Relaxed surfaces of PdBF5 (P4/n)

Miller indices refer to the conventional cell with roughly a = 6.7 Å, c = 4.1 Å. A slab's termination, or an adsorbate's site, needn't be the most stable one. Unless it was free, the lattice is the bulk crystal's, which may come from another functional.

A (211) slab (16 B, 80 F and 16 Pd atoms), relaxed in r2SCAN with the first 70 atoms held:
112
Lattice="7.7128 0 0 -1.1964 19.0975 0 0 0 23.6786" pbc="T T F"
F 6.419 5.329 5.807
F 1.964 14.878 5.807
F 0.323 3.717 5.963
F 3.544 4.906 6.032
F 3.58 13.265 5.963
F 6.801 14.455 6.032
F 1.561 7.544 6.136
F 4.82 17.093 6.136
F 5.829 3.14 6.177
F 1.374 12.689 6.177
B 6.855 4.106 6.438
B 2.4 13.654 6.438
Pd 4.838 6.3 6.73
Pd 0.384 15.849 6.73
Pd 3.925 3.234 7.124
Pd -0.53 12.782 7.124
B 1.911 7.602 7.43
B 5.169 17.151 7.43
F 3.349 7.562 7.576
F 6.608 17.111 7.577
F 6.835 4.347 7.84
F 6.175 7.283 7.777
F 2.381 13.896 7.839
F 1.72 16.832 7.778
F 1.451 8.777 8.063
F 4.709 18.325 8.063
F 4.505 1.728 8.184
F 1.412 6.481 8.165
F 0.051 11.277 8.184
F 4.67 16.029 8.164
F 1.927 0.627 8.309
F 1.988 2.928 8.256
F 5.185 10.176 8.309
F 5.246 12.476 8.256
F -0.028 1.805 8.475
F 3.23 11.354 8.475
F 3.994 5.156 8.635
F -0.461 14.705 8.635
B 1.371 1.747 8.804
B 4.63 11.296 8.804
Pd 7.264 6.054 9.239
Pd 2.81 15.602 9.239
Pd 5.934 0.936 9.558
Pd 1.479 10.485 9.558
B 4.114 5.242 9.994
B -0.34 14.791 9.994
F 1.439 1.793 10.203
F 4.697 11.342 10.203
F 0.666 4.773 10.43
F 5.441 5.455 10.395
F 3.924 14.322 10.43
F 0.987 15.003 10.395
F 3.66 4.027 10.527
F 3.308 6.291 10.461
F -0.795 13.576 10.527
F 6.567 15.84 10.461
F 4.053 0.404 10.652
F -0.05 7.689 10.718
F 2.592 9.206 10.748
F -0.402 9.952 10.652
F 3.208 17.237 10.718
F 5.85 18.755 10.748
F 5.53 8.525 10.784
F 1.075 18.074 10.784
F 6.274 2.638 10.975
F 1.82 12.186 10.975
B 6.857 8.737 11.185
B 2.402 18.286 11.185
Pd 1.779 3.495 11.62
Pd 5.037 13.043 11.62
Pd 3.697 7.931 11.981
Pd -0.758 17.48 11.981
B 6.356 2.698 12.406
B 1.901 12.247 12.406
F 6.976 8.825 12.545
F 2.522 18.374 12.545
F 0.038 2.634 12.718
F 3.296 12.182 12.718
F 5.804 3.825 12.882
F 1.35 13.374 12.882
F 5.735 1.524 12.954
F 3.211 2.713 13.002
F 1.281 11.073 12.954
F 6.469 12.261 13.002
F 1.807 5.226 13.1
F 1.844 7.522 13.069
F 5.065 14.774 13.1
F 5.102 17.071 13.068
F 0.869 0.096 13.366
F 4.788 6.705 13.438
F 4.127 9.644 13.366
F 0.334 16.254 13.439
F -0.098 6.423 13.608
F 3.161 15.972 13.609
B 1.339 6.378 13.765
B 4.597 15.927 13.765
Pd 3.79 1.206 14.06
Pd -0.664 10.755 14.06
Pd 6.135 7.695 14.462
Pd 1.681 17.244 14.462
B 0.862 0.34 14.767
B 4.12 9.889 14.768
F 1.89 1.306 15.015
F 5.149 10.854 15.015
F 1.677 6.399 15.063
F -0.278 9.083 15.149
F 4.936 15.948 15.063
F 2.98 18.632 15.149
F 7.399 0.731 15.251
F 2.945 10.28 15.251
F 4.562 8.668 15.399
F 0.107 18.217 15.399

A (211) slab with CO added as an adsorbate (16 B, 1 C, 80 F, 1 O and 16 Pd atoms), relaxed in r2SCAN with the first 70 atoms held:
114
Lattice="7.7128 0 0 -1.1964 19.0975 0 0 0 23.6786" pbc="T T F"
F 6.419 5.329 5.807
F 1.964 14.878 5.807
F 0.323 3.717 5.963
F 3.544 4.906 6.032
F 3.58 13.265 5.963
F 6.801 14.455 6.032
F 1.561 7.544 6.136
F 4.82 17.093 6.136
F 5.829 3.14 6.177
F 1.374 12.689 6.177
B 6.855 4.106 6.438
B 2.4 13.654 6.438
Pd 4.838 6.3 6.73
Pd 0.384 15.849 6.73
Pd 3.925 3.234 7.124
Pd -0.53 12.782 7.124
B 1.911 7.602 7.43
B 5.169 17.151 7.43
F 3.349 7.562 7.576
F 6.608 17.111 7.577
F 6.835 4.347 7.84
F 6.175 7.283 7.777
F 2.381 13.896 7.839
F 1.72 16.832 7.778
F 1.451 8.777 8.063
F 4.709 18.325 8.063
F 4.505 1.728 8.184
F 1.412 6.481 8.165
F 0.051 11.277 8.184
F 4.67 16.029 8.164
F 1.927 0.627 8.309
F 1.988 2.928 8.256
F 5.185 10.176 8.309
F 5.246 12.476 8.256
F -0.028 1.805 8.475
F 3.23 11.354 8.475
F 3.994 5.156 8.635
F -0.461 14.705 8.635
B 1.371 1.747 8.804
B 4.63 11.296 8.804
Pd 7.264 6.054 9.239
Pd 2.81 15.602 9.239
Pd 5.934 0.936 9.558
Pd 1.479 10.485 9.558
B 4.114 5.242 9.994
B -0.34 14.791 9.994
F 1.439 1.793 10.203
F 4.697 11.342 10.203
F 0.666 4.773 10.43
F 5.441 5.455 10.395
F 3.924 14.322 10.43
F 0.987 15.003 10.395
F 3.66 4.027 10.527
F 3.308 6.291 10.461
F -0.795 13.576 10.527
F 6.567 15.84 10.461
F 4.053 0.404 10.652
F -0.05 7.689 10.718
F 2.592 9.206 10.748
F -0.402 9.952 10.652
F 3.208 17.237 10.718
F 5.85 18.755 10.748
F 5.53 8.525 10.784
F 1.075 18.074 10.784
F 6.274 2.638 10.975
F 1.82 12.186 10.975
B 6.857 8.737 11.185
B 2.402 18.286 11.185
Pd 1.779 3.495 11.62
Pd 5.037 13.043 11.62
Pd 3.701 7.92 11.978
Pd -0.858 17.436 11.983
B 6.371 2.629 12.412
B 1.911 12.224 12.405
F 6.977 8.822 12.545
F 2.516 18.398 12.583
F 0.078 2.726 12.712
F 3.305 12.139 12.706
F 3.109 2.212 12.792
F 5.921 1.415 12.883
F 5.726 3.699 12.933
F 1.279 11.048 12.942
F 1.372 13.348 12.904
F 4.928 16.909 12.947
F 6.476 12.263 13.003
F 1.848 5.193 13.136
F 1.862 7.492 13.082
F 4.844 14.634 13.208
F 0.114 16.023 13.324
F 4.799 6.689 13.438
F 4.124 9.627 13.372
F 2.931 15.904 13.486
F -0.519 19.028 13.463
F -0.075 6.389 13.609
B 4.377 15.856 13.727
B 1.358 6.35 13.781
Pd 3.553 0.802 14.081
Pd -0.656 10.751 14.056
Pd 1.403 16.968 14.428
Pd 6.151 7.68 14.453
B 4.128 9.873 14.772
B -0.885 19.023 14.866
F 5.159 10.841 15.01
F 4.627 15.982 15.036
F 1.684 6.383 15.083
F -0.265 9.075 15.137
F 5.518 18.817 15.053
F 2.956 10.265 15.265
F 2.646 18.294 15.266
F 4.577 8.654 15.401
F -0.148 17.833 15.397
F 0.83 1.033 15.46
C 3.383 1.985 15.475
O 3.281 2.726 16.317

A (211) slab (16 B, 80 F and 16 Pd atoms), relaxed in r2SCAN with the first 36 atoms held:
112
Lattice="7.7128 0 0 -1.1964 19.0975 0 0 0 23.6786" pbc="T T F"
B 1.371 1.747 10.054
B 4.63 11.296 10.054
Pd 7.264 6.054 10.489
Pd 2.81 15.602 10.489
Pd 5.934 0.936 10.808
Pd 1.479 10.485 10.808
B 4.114 5.242 11.244
B -0.34 14.791 11.244
F 1.439 1.793 11.453
F 4.697 11.342 11.453
F 5.441 5.455 11.645
F 0.987 15.003 11.645
F 0.666 4.773 11.68
F 3.308 6.291 11.711
F 3.924 14.322 11.68
F 6.567 15.84 11.711
F 3.66 4.027 11.777
F -0.795 13.576 11.777
F 4.053 0.404 11.902
F -0.402 9.952 11.902
F -0.05 7.689 11.968
F 5.53 8.525 12.034
F 2.592 9.206 11.998
F 3.208 17.237 11.968
F 1.075 18.074 12.034
F 5.85 18.755 11.998
F 6.274 2.638 12.225
F 1.82 12.186 12.225
B 6.857 8.737 12.435
B 2.402 18.286 12.435
Pd 1.779 3.495 12.87
Pd 5.037 13.043 12.87
Pd 3.707 7.926 13.189
Pd -0.748 17.475 13.189
B 6.341 2.683 13.625
B 1.887 12.232 13.625
F 6.42 5.327 7.057
F 1.966 14.876 7.057
F 0.324 3.714 7.213
F 3.583 13.264 7.214
F 3.546 4.905 7.283
F 6.804 14.454 7.283
F 5.831 3.138 7.429
F 1.564 7.542 7.387
F 1.376 12.687 7.429
F 4.823 17.091 7.387
B 6.857 4.104 7.688
B 2.403 13.653 7.689
Pd 4.84 6.298 7.981
Pd 0.386 15.847 7.981
Pd 3.926 3.233 8.374
Pd -0.528 12.782 8.374
B 1.913 7.601 8.681
B 5.171 17.15 8.681
F 3.352 7.561 8.828
F 6.61 17.11 8.828
F 6.176 7.282 9.027
F 1.722 16.831 9.027
F 6.839 4.346 9.09
F 2.384 13.895 9.09
F 1.454 8.777 9.312
F 4.712 18.326 9.312
F 4.504 1.726 9.434
F 1.414 6.481 9.417
F 0.05 11.275 9.434
F 4.672 16.03 9.416
F 1.989 2.927 9.506
F 5.247 12.476 9.506
F 1.926 0.627 9.559
F 5.184 10.176 9.559
F -0.028 1.806 9.725
F 3.23 11.355 9.725
F 3.994 5.156 9.885
F -0.461 14.704 9.885
F 6.977 8.824 13.793
F 2.523 18.373 13.793
F 0.028 2.624 13.954
F 3.286 12.173 13.954
F 5.787 3.804 14.12
F 1.332 13.353 14.12
F 5.724 1.504 14.173
F 3.208 2.705 14.244
F 1.27 11.052 14.173
F 6.466 12.253 14.245
F 1.845 7.498 14.263
F 5.103 17.047 14.262
F 1.804 5.202 14.367
F 5.062 14.751 14.367
F 0.874 0.085 14.589
F 4.133 9.634 14.589
F 4.795 6.697 14.652
F 0.34 16.246 14.652
F -0.094 6.419 14.851
F 3.165 15.967 14.851
B 1.345 6.378 14.998
B 4.603 15.927 14.998
Pd 3.786 1.198 15.304
Pd -0.668 10.747 15.304
Pd 6.131 7.681 15.698
Pd 1.676 17.23 15.698
B 0.855 0.327 15.99
B 4.114 9.875 15.99
F 1.882 1.292 16.25
F 5.14 10.841 16.25
F 1.694 6.437 16.292
F 4.952 15.986 16.292
F -0.288 9.074 16.396
F 2.97 18.623 16.396
F 7.388 0.716 16.465
F 2.934 10.265 16.465
F 4.55 8.653 16.622
F 0.096 18.202 16.622

A (211) slab with H added as an adsorbate (16 B, 80 F, 1 H and 16 Pd atoms, net moment 1 μB), relaxed in r2SCAN with the first 56 atoms held:
113
Lattice="7.7128 0 0 -1.1964 19.0975 0 0 0 23.6786" pbc="T T F"
F 6.42 5.327 5.807
F 1.966 14.876 5.807
F 0.324 3.714 5.963
F 3.546 4.905 6.033
F 3.583 13.264 5.964
F 6.804 14.454 6.033
F 1.564 7.542 6.137
F 4.823 17.091 6.137
F 5.831 3.138 6.179
F 1.376 12.687 6.179
B 6.857 4.104 6.438
B 2.403 13.653 6.439
Pd 4.84 6.298 6.731
Pd 0.386 15.847 6.731
Pd 3.926 3.233 7.124
Pd -0.528 12.782 7.124
B 1.913 7.601 7.431
B 5.171 17.15 7.431
F 3.352 7.561 7.578
F 6.61 17.11 7.578
F 6.839 4.346 7.84
F 6.176 7.282 7.777
F 2.384 13.895 7.84
F 1.722 16.831 7.777
F 1.454 8.777 8.062
F 4.712 18.326 8.062
F 4.504 1.726 8.184
F 1.414 6.481 8.167
F 0.05 11.275 8.184
F 4.672 16.03 8.166
F 1.926 0.627 8.309
F 1.989 2.927 8.256
F 5.184 10.176 8.309
F 5.247 12.476 8.256
F -0.028 1.806 8.475
F 3.23 11.355 8.475
F 3.994 5.156 8.635
F -0.461 14.704 8.635
B 1.371 1.747 8.804
B 4.63 11.296 8.804
Pd 7.264 6.054 9.239
Pd 2.81 15.602 9.239
Pd 5.934 0.936 9.558
Pd 1.479 10.485 9.558
B 4.114 5.242 9.994
B -0.34 14.791 9.994
F 1.439 1.793 10.203
F 4.697 11.342 10.203
F 0.666 4.773 10.43
F 5.441 5.455 10.395
F 3.924 14.322 10.43
F 0.987 15.003 10.395
F 3.66 4.027 10.527
F 3.308 6.291 10.461
F -0.795 13.576 10.527
F 6.567 15.84 10.461
F 3.922 0.339 10.214
F -0.548 9.869 10.234
F 3.308 17.252 10.537
F -0.082 7.678 10.68
F 5.453 8.392 10.66
F 1.101 17.885 10.671
F 2.592 9.233 10.782
F 5.895 18.812 10.783
B 2.425 18.281 10.93
B 6.769 8.758 10.957
F 1.64 12.135 10.997
F 5.992 2.545 11.065
Pd 1.738 3.505 11.632
Pd 5.019 13.059 11.62
Pd -0.715 17.476 11.94
Pd 3.657 7.892 11.961
F 6.862 9.066 12.321
F 2.615 18.527 12.266
B 1.86 12.177 12.414
B 6.259 2.642 12.464
F -0.043 2.568 12.638
F 3.271 12.154 12.63
F 6.455 12.135 12.91
F 3.159 2.743 13.042
F 5.76 3.773 12.984
F 1.339 10.967 12.957
F 1.31 13.276 12.958
F 5.135 14.834 13.045
F 5.693 1.468 13.09
F 1.801 5.258 13.052
F 1.839 7.545 13.157
F 5.215 17.126 13.156
F 0.895 0.098 13.328
F -0.164 6.438 13.324
F 4.741 6.557 13.289
F 4.065 9.574 13.327
F 3.198 16.054 13.321
F 0.414 16.212 13.31
B 1.244 6.374 13.704
B 4.598 15.958 13.695
Pd 3.767 1.205 14.033
Pd -0.654 10.582 13.994
Pd 6.089 7.539 14.292
Pd 1.758 17.241 14.266
B 0.908 0.269 14.735
B 4.056 9.717 14.747
F 1.916 1.252 15.015
F 1.361 6.315 15.036
F 4.718 15.903 15.03
F 3.031 18.599 15
F -0.322 8.838 15.061
F 5.034 10.677 15.051
H -0.318 11.484 15.114
F 7.45 0.602 15.267
F 4.544 8.446 15.274
F 2.854 9.992 15.251
F 0.207 18.129 15.292

A (211) slab with H added as an adsorbate (16 B, 80 F, 1 H and 16 Pd atoms, net moment 1.4 μB), relaxed in r2SCAN with the first 56 atoms held:
113
Lattice="7.7128 0 0 -1.1964 19.0975 0 0 0 23.6786" pbc="T T F"
F 6.42 5.327 5.807
F 1.966 14.876 5.807
F 0.324 3.714 5.963
F 3.546 4.905 6.033
F 3.583 13.264 5.964
F 6.804 14.454 6.033
F 1.564 7.542 6.137
F 4.823 17.091 6.137
F 5.831 3.138 6.179
F 1.376 12.687 6.179
B 6.857 4.104 6.438
B 2.403 13.653 6.439
Pd 4.84 6.298 6.731
Pd 0.386 15.847 6.731
Pd 3.926 3.233 7.124
Pd -0.528 12.782 7.124
B 1.913 7.601 7.431
B 5.171 17.15 7.431
F 3.352 7.561 7.578
F 6.61 17.11 7.578
F 6.839 4.346 7.84
F 6.176 7.282 7.777
F 2.384 13.895 7.84
F 1.722 16.831 7.777
F 1.454 8.777 8.062
F 4.712 18.326 8.062
F 4.504 1.726 8.184
F 1.414 6.481 8.167
F 0.05 11.275 8.184
F 4.672 16.03 8.166
F 1.926 0.627 8.309
F 1.989 2.927 8.256
F 5.184 10.176 8.309
F 5.247 12.476 8.256
F -0.028 1.806 8.475
F 3.23 11.355 8.475
F 3.994 5.156 8.635
F -0.461 14.704 8.635
B 1.371 1.747 8.804
B 4.63 11.296 8.804
Pd 7.264 6.054 9.239
Pd 2.81 15.602 9.239
Pd 5.934 0.936 9.558
Pd 1.479 10.485 9.558
B 4.114 5.242 9.994
B -0.34 14.791 9.994
F 1.439 1.793 10.203
F 4.697 11.342 10.203
F 0.666 4.773 10.43
F 5.441 5.455 10.395
F 3.924 14.322 10.43
F 0.987 15.003 10.395
F 3.66 4.027 10.527
F 3.308 6.291 10.461
F -0.795 13.576 10.527
F 6.567 15.84 10.461
F -0.531 9.874 10.213
F 3.959 0.387 10.381
F 0.05 7.689 10.545
F 3.259 17.259 10.584
F 5.554 8.321 10.65
F 1.077 17.962 10.729
F 2.636 9.26 10.785
F 5.892 18.831 10.785
B 6.874 8.722 10.926
F 6.21 2.596 11.012
B 2.407 18.296 11.036
F 1.527 12.085 11.072
Pd 1.734 3.542 11.639
Pd 5.004 13.057 11.627
Pd 3.749 7.94 11.944
Pd -0.767 17.476 11.955
F 7.045 8.961 12.264
B 6.304 2.58 12.424
F 2.573 18.463 12.389
B 1.807 12.176 12.47
F 3.216 12.102 12.632
F -0.09 2.864 12.802
F 5.867 1.38 12.934
F 5.459 3.62 12.917
F 6.436 12.269 13.02
F 1.305 13.297 13.004
F 5.163 14.78 13.016
H 4.163 3.149 13.074
F 1.937 5.326 13.074
F 1.244 10.992 13.091
F 5.104 17.068 13.114
F 3.297 2.671 13.192
F 1.972 7.616 13.186
F 0.319 16.085 13.163
F 4.894 6.665 13.312
F 4.181 9.656 13.325
F 0.866 0.052 13.366
F -0.024 6.503 13.364
F 3.168 15.859 13.409
B 1.38 6.443 13.73
B 4.588 15.878 13.703
Pd -0.668 10.756 14.039
Pd 6.232 7.703 14.281
Pd 1.628 16.937 14.334
Pd 3.89 0.787 14.437
B 4.186 9.832 14.733
B 0.797 0.093 14.798
F -0.212 9.055 15.022
F 5.197 10.81 15.016
F 4.811 15.818 15.021
F 1.511 6.384 15.064
F 1.751 1.024 15.228
F 7.275 0.347 15.251
F 4.672 8.591 15.295
F 3.014 10.169 15.258
F 0.036 17.879 15.252
F 2.887 18 15.372

A (211) slab with H added as an adsorbate (16 B, 80 F, 1 H and 16 Pd atoms), relaxed in r2SCAN with the first 56 atoms held:
113
Lattice="7.7128 0 0 -1.1964 19.0975 0 0 0 23.6786" pbc="T T F"
F 6.42 5.327 5.807
F 1.966 14.876 5.807
F 0.324 3.714 5.963
F 3.546 4.905 6.033
F 3.583 13.264 5.964
F 6.804 14.454 6.033
F 1.564 7.542 6.137
F 4.823 17.091 6.137
F 5.831 3.138 6.179
F 1.376 12.687 6.179
B 6.857 4.104 6.438
B 2.403 13.653 6.439
Pd 4.84 6.298 6.731
Pd 0.386 15.847 6.731
Pd 3.926 3.233 7.124
Pd -0.528 12.782 7.124
B 1.913 7.601 7.431
B 5.171 17.15 7.431
F 3.352 7.561 7.578
F 6.61 17.11 7.578
F 6.839 4.346 7.84
F 6.176 7.282 7.777
F 2.384 13.895 7.84
F 1.722 16.831 7.777
F 1.454 8.777 8.062
F 4.712 18.326 8.062
F 4.504 1.726 8.184
F 1.414 6.481 8.167
F 0.05 11.275 8.184
F 4.672 16.03 8.166
F 1.926 0.627 8.309
F 1.989 2.927 8.256
F 5.184 10.176 8.309
F 5.247 12.476 8.256
F -0.028 1.806 8.475
F 3.23 11.355 8.475
F 3.994 5.156 8.635
F -0.461 14.704 8.635
B 1.371 1.747 8.804
B 4.63 11.296 8.804
Pd 7.264 6.054 9.239
Pd 2.81 15.602 9.239
Pd 5.934 0.936 9.558
Pd 1.479 10.485 9.558
B 4.114 5.242 9.994
B -0.34 14.791 9.994
F 1.439 1.793 10.203
F 4.697 11.342 10.203
F 0.666 4.773 10.43
F 5.441 5.455 10.395
F 3.924 14.322 10.43
F 0.987 15.003 10.395
F 3.66 4.027 10.527
F 3.308 6.291 10.461
F -0.795 13.576 10.527
F 6.567 15.84 10.461
F -0.53 9.856 10.188
F 3.988 0.303 10.367
F 3.474 17.224 10.546
F 0.038 7.677 10.579
F 5.547 8.325 10.667
H 0.612 0.503 10.819
F 2.635 9.265 10.781
B 6.87 8.724 10.934
F 6.423 18.969 10.938
F 1.299 17.795 11.004
F 6.057 2.547 11.09
F 1.545 12.096 11.059
B 2.638 18.217 11.106
Pd 5.009 13.065 11.628
Pd 1.796 3.637 11.712
Pd 3.741 7.949 11.95
F 7.042 9.005 12.264
Pd -0.399 17.121 12.365
F 3.011 18.436 12.4
B 6.339 2.683 12.48
B 1.807 12.214 12.458
F 0.034 2.567 12.642
F 3.218 12.149 12.639
F 5.868 3.829 12.984
F 6.44 12.305 13.022
F 1.301 13.35 12.957
F 5.202 14.816 13.048
F 5.769 1.522 13.136
F 3.246 2.833 13.058
F 1.917 5.402 13.129
F 1.246 11.045 13.098
F 1.955 7.689 13.191
F 4.876 6.708 13.335
F 4.162 9.684 13.322
F -0.044 6.577 13.379
F 1.099 0.15 13.553
F 3.392 16.103 13.629
F 5.499 17.009 13.586
B 1.356 6.529 13.759
B 4.78 15.833 13.934
F 0.697 16.096 13.91
Pd -0.676 10.789 14.044
Pd 3.897 1.342 14.1
Pd 6.209 7.746 14.301
Pd 2.006 17.344 14.58
B 4.164 9.871 14.728
B 1.127 0.397 14.928
F -0.229 9.098 15.038
F 5.176 10.851 15.005
F 1.477 6.502 15.094
F 3.248 18.81 15.118
F 2.125 1.423 15.151
F 2.992 10.215 15.248
F 4.927 15.508 15.225
F 4.649 8.637 15.303
F -0.036 0.741 15.476
F 0.471 18.306 15.563

A (211) slab (16 B, 80 F and 16 Pd atoms), relaxed in r2SCAN with the first 56 atoms held:
112
Lattice="7.7128 0 0 -1.1964 19.0975 0 0 0 23.6786" pbc="T T F"
F 6.42 5.327 5.807
F 1.966 14.876 5.807
F 0.324 3.714 5.963
F 3.546 4.905 6.033
F 3.583 13.264 5.964
F 6.804 14.454 6.033
F 1.564 7.542 6.137
F 4.823 17.091 6.137
F 5.831 3.138 6.179
F 1.376 12.687 6.179
B 6.857 4.104 6.438
B 2.403 13.653 6.439
Pd 4.84 6.298 6.731
Pd 0.386 15.847 6.731
Pd 3.926 3.233 7.124
Pd -0.528 12.782 7.124
B 1.913 7.601 7.431
B 5.171 17.15 7.431
F 3.352 7.561 7.578
F 6.61 17.11 7.578
F 6.839 4.346 7.84
F 6.176 7.282 7.777
F 2.384 13.895 7.84
F 1.722 16.831 7.777
F 1.454 8.777 8.062
F 4.712 18.326 8.062
F 4.504 1.726 8.184
F 1.414 6.481 8.167
F 0.05 11.275 8.184
F 4.672 16.03 8.166
F 1.926 0.627 8.309
F 1.989 2.927 8.256
F 5.184 10.176 8.309
F 5.247 12.476 8.256
F -0.028 1.806 8.475
F 3.23 11.355 8.475
F 3.994 5.156 8.635
F -0.461 14.704 8.635
B 1.371 1.747 8.804
B 4.63 11.296 8.804
Pd 7.264 6.054 9.239
Pd 2.81 15.602 9.239
Pd 5.934 0.936 9.558
Pd 1.479 10.485 9.558
B 4.114 5.242 9.994
B -0.34 14.791 9.994
F 1.439 1.793 10.203
F 4.697 11.342 10.203
F 0.666 4.773 10.43
F 5.441 5.455 10.395
F 3.924 14.322 10.43
F 0.987 15.003 10.395
F 3.66 4.027 10.527
F 3.308 6.291 10.461
F -0.795 13.576 10.527
F 6.567 15.84 10.461
F 3.922 0.331 10.208
F -0.533 9.876 10.202
F 0.046 7.693 10.547
F 3.306 17.243 10.545
F 5.553 8.332 10.671
F 1.101 17.883 10.68
F 2.634 9.261 10.782
F 5.89 18.81 10.784
B 6.877 8.73 10.93
B 2.426 18.28 10.934
F 5.991 2.544 11.067
F 1.536 12.094 11.065
Pd 1.743 3.518 11.633
Pd 5.001 13.067 11.633
Pd 3.737 7.931 11.944
Pd -0.72 17.481 11.946
F 7.066 8.986 12.262
F 2.622 18.532 12.267
B 6.257 2.653 12.465
B 1.803 12.202 12.464
F -0.046 2.587 12.641
F 3.214 12.133 12.639
F 3.16 2.751 13.04
F 5.751 3.785 12.977
F 1.865 5.304 13.026
F 6.417 12.302 13.042
F 1.3 13.335 12.975
F 5.123 14.85 13.031
F 5.694 1.48 13.098
F 1.239 11.03 13.097
F 1.953 7.592 13.164
F 5.207 17.138 13.161
F 0.89 0.109 13.327
F -0.067 6.522 13.322
F 4.866 6.674 13.315
F 4.15 9.656 13.326
F 3.189 16.066 13.329
F 0.409 16.223 13.317
B 1.331 6.423 13.693
B 4.589 15.971 13.696
Pd 3.768 1.217 14.036
Pd 7.026 10.766 14.035
Pd 6.206 7.707 14.27
Pd 1.751 17.256 14.271
B 0.903 0.284 14.734
B 4.163 9.832 14.734
F 1.914 1.266 15.011
F 1.455 6.351 15.027
F -0.229 9.061 15.003
F 5.174 10.814 15.01
F 4.718 15.903 15.029
F 3.028 18.61 15.006
F 7.447 0.621 15.266
F 4.655 8.596 15.295
F 2.993 10.171 15.264
F 0.201 18.145 15.295

A (211) slab with CO added as an adsorbate (16 B, 1 C, 80 F, 1 O and 16 Pd atoms), relaxed in r2SCAN with the first 56 atoms held:
114
Lattice="7.7128 0 0 -1.1964 19.0975 0 0 0 23.6786" pbc="T T F"
F 6.42 5.327 5.807
F 1.966 14.876 5.807
F 0.324 3.714 5.963
F 3.546 4.905 6.033
F 3.583 13.264 5.964
F 6.804 14.454 6.033
F 1.564 7.542 6.137
F 4.823 17.091 6.137
F 5.831 3.138 6.179
F 1.376 12.687 6.179
B 6.857 4.104 6.438
B 2.403 13.653 6.439
Pd 4.84 6.298 6.731
Pd 0.386 15.847 6.731
Pd 3.926 3.233 7.124
Pd -0.528 12.782 7.124
B 1.913 7.601 7.431
B 5.171 17.15 7.431
F 3.352 7.561 7.578
F 6.61 17.11 7.578
F 6.839 4.346 7.84
F 6.176 7.282 7.777
F 2.384 13.895 7.84
F 1.722 16.831 7.777
F 1.454 8.777 8.062
F 4.712 18.326 8.062
F 4.504 1.726 8.184
F 1.414 6.481 8.167
F 0.05 11.275 8.184
F 4.672 16.03 8.166
F 1.926 0.627 8.309
F 1.989 2.927 8.256
F 5.184 10.176 8.309
F 5.247 12.476 8.256
F -0.028 1.806 8.475
F 3.23 11.355 8.475
F 3.994 5.156 8.635
F -0.461 14.704 8.635
B 1.371 1.747 8.804
B 4.63 11.296 8.804
Pd 7.264 6.054 9.239
Pd 2.81 15.602 9.239
Pd 5.934 0.936 9.558
Pd 1.479 10.485 9.558
B 4.114 5.242 9.994
B -0.34 14.791 9.994
F 1.439 1.793 10.203
F 4.697 11.342 10.203
F 0.666 4.773 10.43
F 5.441 5.455 10.395
F 3.924 14.322 10.43
F 0.987 15.003 10.395
F 3.66 4.027 10.527
F 3.308 6.291 10.461
F -0.795 13.576 10.527
F 6.567 15.84 10.461
F -0.53 9.907 10.243
F 3.919 0.383 10.367
F 0.057 7.716 10.516
F 5.56 8.342 10.663
F 3.169 17.26 10.653
F 5.864 18.765 10.744
F 2.637 9.263 10.788
F 6.218 2.646 10.882
B 6.884 8.733 10.931
F 1.028 18.035 10.912
F 1.515 12.088 11.07
B 2.375 18.341 11.062
Pd 1.756 3.496 11.6
Pd 4.979 13.039 11.636
Pd 3.748 7.92 11.935
Pd -0.903 17.428 12.002
B 6.321 2.648 12.328
F 7.073 8.946 12.273
F 2.661 18.559 12.442
B 1.796 12.163 12.467
F 0.019 2.742 12.638
F 3.205 12.071 12.625
F 5.871 1.431 12.792
F 3.109 2.265 12.761
F 5.672 3.717 12.839
F 4.886 16.894 12.932
F 6.411 12.271 13.035
F 1.309 13.288 13.009
F 1.907 5.245 13.055
F 1.226 10.983 13.083
F 1.976 7.541 13.158
F 4.766 14.62 13.214
F -0.036 6.465 13.334
F 4.885 6.652 13.299
F 4.168 9.631 13.329
F 0.064 16.034 13.349
F 2.861 15.924 13.375
F -0.556 19.07 13.422
B 1.363 6.373 13.701
B 4.293 15.856 13.693
Pd 3.564 0.835 14.013
Pd 7.026 10.74 14.034
Pd 6.229 7.676 14.261
Pd 1.4 17.02 14.347
B 4.176 9.799 14.737
B -0.897 19.075 14.827
F 1.493 6.317 15.036
F -0.215 9.038 15.002
F 5.183 10.784 15.021
F 4.474 15.989 15.012
F 5.519 18.807 15.035
F 2.69 18.309 15.149
F 4.672 8.562 15.292
F 3.004 10.13 15.267
F 0.769 1.118 15.395
F -0.092 17.933 15.368
C 3.316 1.949 15.453
O 3.19 2.649 16.327
